Relaxed structures: Fm-3m Ag(100) on P-3m1 Nd2O2Se(01-11)

8 cells of Ag(100) on 2 of Nd2O2Se(01-11), with [001] along [2-1-10]; the film is strained by −2.3% and −4.1% in the plane and +4.3% along its normal. The learned potential PET-MAD placed the film on the substrate, for up to three pairs of terminations. DFT then relaxed up to 6 Å on each side of the interface, with the rest of the substrate held and the rest of the film rigid, and the same atoms of each slab alone.

The interface (Ag48Nd24O24Se12), relaxed in r2SCAN+rVV10:
108
Lattice="3.9906 0 0 0 15.6548 0 0 0 43.2" pbc="T T F"
O 3.988 3.271 6.533
O 1.993 11.098 6.533
Se 1.993 7.625 7.049
Se 3.988 15.452 7.049
Nd 1.99 2.199 7.106
Nd 3.985 10.026 7.106
Nd 3.988 5.339 7.5
Nd 1.992 13.166 7.5
O 1.995 4.311 8.299
O 3.99 12.139 8.299
O 1.994 1.683 9.48
O 3.989 9.511 9.48
Nd 3.986 0.613 10.261
Nd 1.991 8.44 10.261
Se 3.989 6.133 10.433
Se 1.993 13.96 10.433
Nd 1.994 3.806 10.616
Nd 3.989 11.633 10.616
O 0 2.727 11.401
O 1.995 10.554 11.401
O 0 0.127 12.69
O 1.995 7.954 12.69
Nd 0 6.903 13.456
Nd 1.995 14.73 13.456
Se 1.995 4.578 13.596
Se 0 12.405 13.596
Nd 0 2.252 13.736
Nd 1.995 10.079 13.736
O 1.995 1.201 14.502
O 0 9.028 14.502
O 0 6.428 15.791
O 1.995 14.256 15.791
Nd 1.995 5.377 16.557
Nd 0 13.204 16.557
Se 0 3.052 16.697
Se 1.995 10.879 16.697
Nd 1.995 0.726 16.837
Nd 0 8.554 16.837
O 1.995 7.502 17.603
O 0 15.33 17.603
O 1.995 4.912 18.889
O 0 12.738 18.881
Nd 0 3.849 19.642
Nd 1.996 11.68 19.624
Se 1.996 1.52 19.816
Se 0 9.339 19.787
Nd 1.995 7.033 19.944
Nd 0 14.853 19.954
O 0 5.994 20.689
O 1.995 13.808 20.683
O 0.001 3.334 21.924
O 1.996 11.146 21.884
Nd 1.996 2.356 22.741
Nd 0 10.151 22.683
Se 0 0.008 23.035
Nd 0.001 5.476 22.984
Nd 1.996 13.264 22.986
Se 1.995 7.865 23.099
O 1.996 4.503 23.546
O 0 12.252 23.535
Ag 2.004 9.317 25.691
Ag 2.004 5.318 25.827
Ag 0.009 7.33 25.806
Ag 0.009 11.293 25.808
Ag 0.009 15.136 25.759
Ag 2.004 1.42 25.906
Ag 0.009 3.329 25.887
Ag 2.004 13.227 26.096
Ag 0.008 5.377 27.897
Ag 2.004 7.326 27.899
Ag 0.008 9.273 27.863
Ag 2.004 11.178 27.948
Ag 0.009 1.43 27.993
Ag 2.004 3.406 27.979
Ag 0.009 13.194 28.038
Ag 2.004 15.173 28.012
Ag 2.004 1.462 30.108
Ag 0.009 3.431 30.078
Ag 2.004 5.378 30.067
Ag 0.009 7.323 30.052
Ag 2.004 9.247 30.06
Ag 0.009 11.197 30.075
Ag 2.004 13.161 30.107
Ag 0.009 15.146 30.118
Ag 0.008 1.444 32.223
Ag 2.004 3.4 32.223
Ag 0.008 5.357 32.223
Ag 2.004 7.314 32.223
Ag 0.008 9.271 32.223
Ag 2.004 11.228 32.223
Ag 0.008 13.185 32.223
Ag 2.004 15.142 32.223
Ag 1.998 1.437 34.355
Ag 0.003 3.394 34.355
Ag 1.998 5.351 34.355
Ag 0.003 7.308 34.355
Ag 1.998 9.265 34.355
Ag 0.003 11.222 34.355
Ag 1.998 13.178 34.355
Ag 0.003 15.135 34.355
Ag 0.003 1.438 36.459
Ag 1.998 3.395 36.459
Ag 0.003 5.352 36.459
Ag 1.998 7.309 36.459
Ag 0.003 9.265 36.459
Ag 1.998 11.222 36.459
Ag 0.003 13.179 36.459
Ag 1.998 15.136 36.459

The strained slab of Fm-3m Ag(100) alone (Ag48), relaxed in r2SCAN+rVV10:
48
Lattice="3.9906 0 0 0 15.6548 0 0 0 24" pbc="T T F"
Ag 2.005 1.417 6.701
Ag 0.01 3.374 6.701
Ag 2.005 5.331 6.701
Ag 0.01 7.288 6.701
Ag 2.005 9.245 6.701
Ag 0.01 11.201 6.701
Ag 2.005 13.158 6.701
Ag 0.01 15.115 6.701
Ag 0.01 1.417 8.805
Ag 2.005 3.374 8.805
Ag 0.01 5.331 8.805
Ag 2.005 7.287 8.805
Ag 0.01 9.244 8.805
Ag 2.005 11.201 8.805
Ag 0.01 13.158 8.805
Ag 2.005 15.115 8.805
Ag 2.007 1.417 10.936
Ag 0.012 3.374 10.936
Ag 2.007 5.331 10.936
Ag 0.012 7.288 10.936
Ag 2.007 9.245 10.936
Ag 0.012 11.201 10.936
Ag 2.007 13.158 10.936
Ag 0.012 15.115 10.936
Ag 0.014 1.419 13.064
Ag 2.009 3.375 13.064
Ag 0.014 5.332 13.064
Ag 2.009 7.289 13.064
Ag 0.014 9.246 13.064
Ag 2.009 11.203 13.064
Ag 0.014 13.16 13.064
Ag 2.009 15.117 13.064
Ag 2.003 1.412 15.196
Ag 0.008 3.369 15.196
Ag 2.003 5.326 15.196
Ag 0.008 7.283 15.196
Ag 2.003 9.24 15.196
Ag 0.008 11.197 15.196
Ag 2.003 13.153 15.196
Ag 0.008 15.11 15.196
Ag 0.008 1.413 17.299
Ag 2.004 3.37 17.299
Ag 0.008 5.327 17.299
Ag 2.004 7.284 17.299
Ag 0.008 9.24 17.299
Ag 2.004 11.197 17.299
Ag 0.008 13.154 17.299
Ag 2.004 15.111 17.299
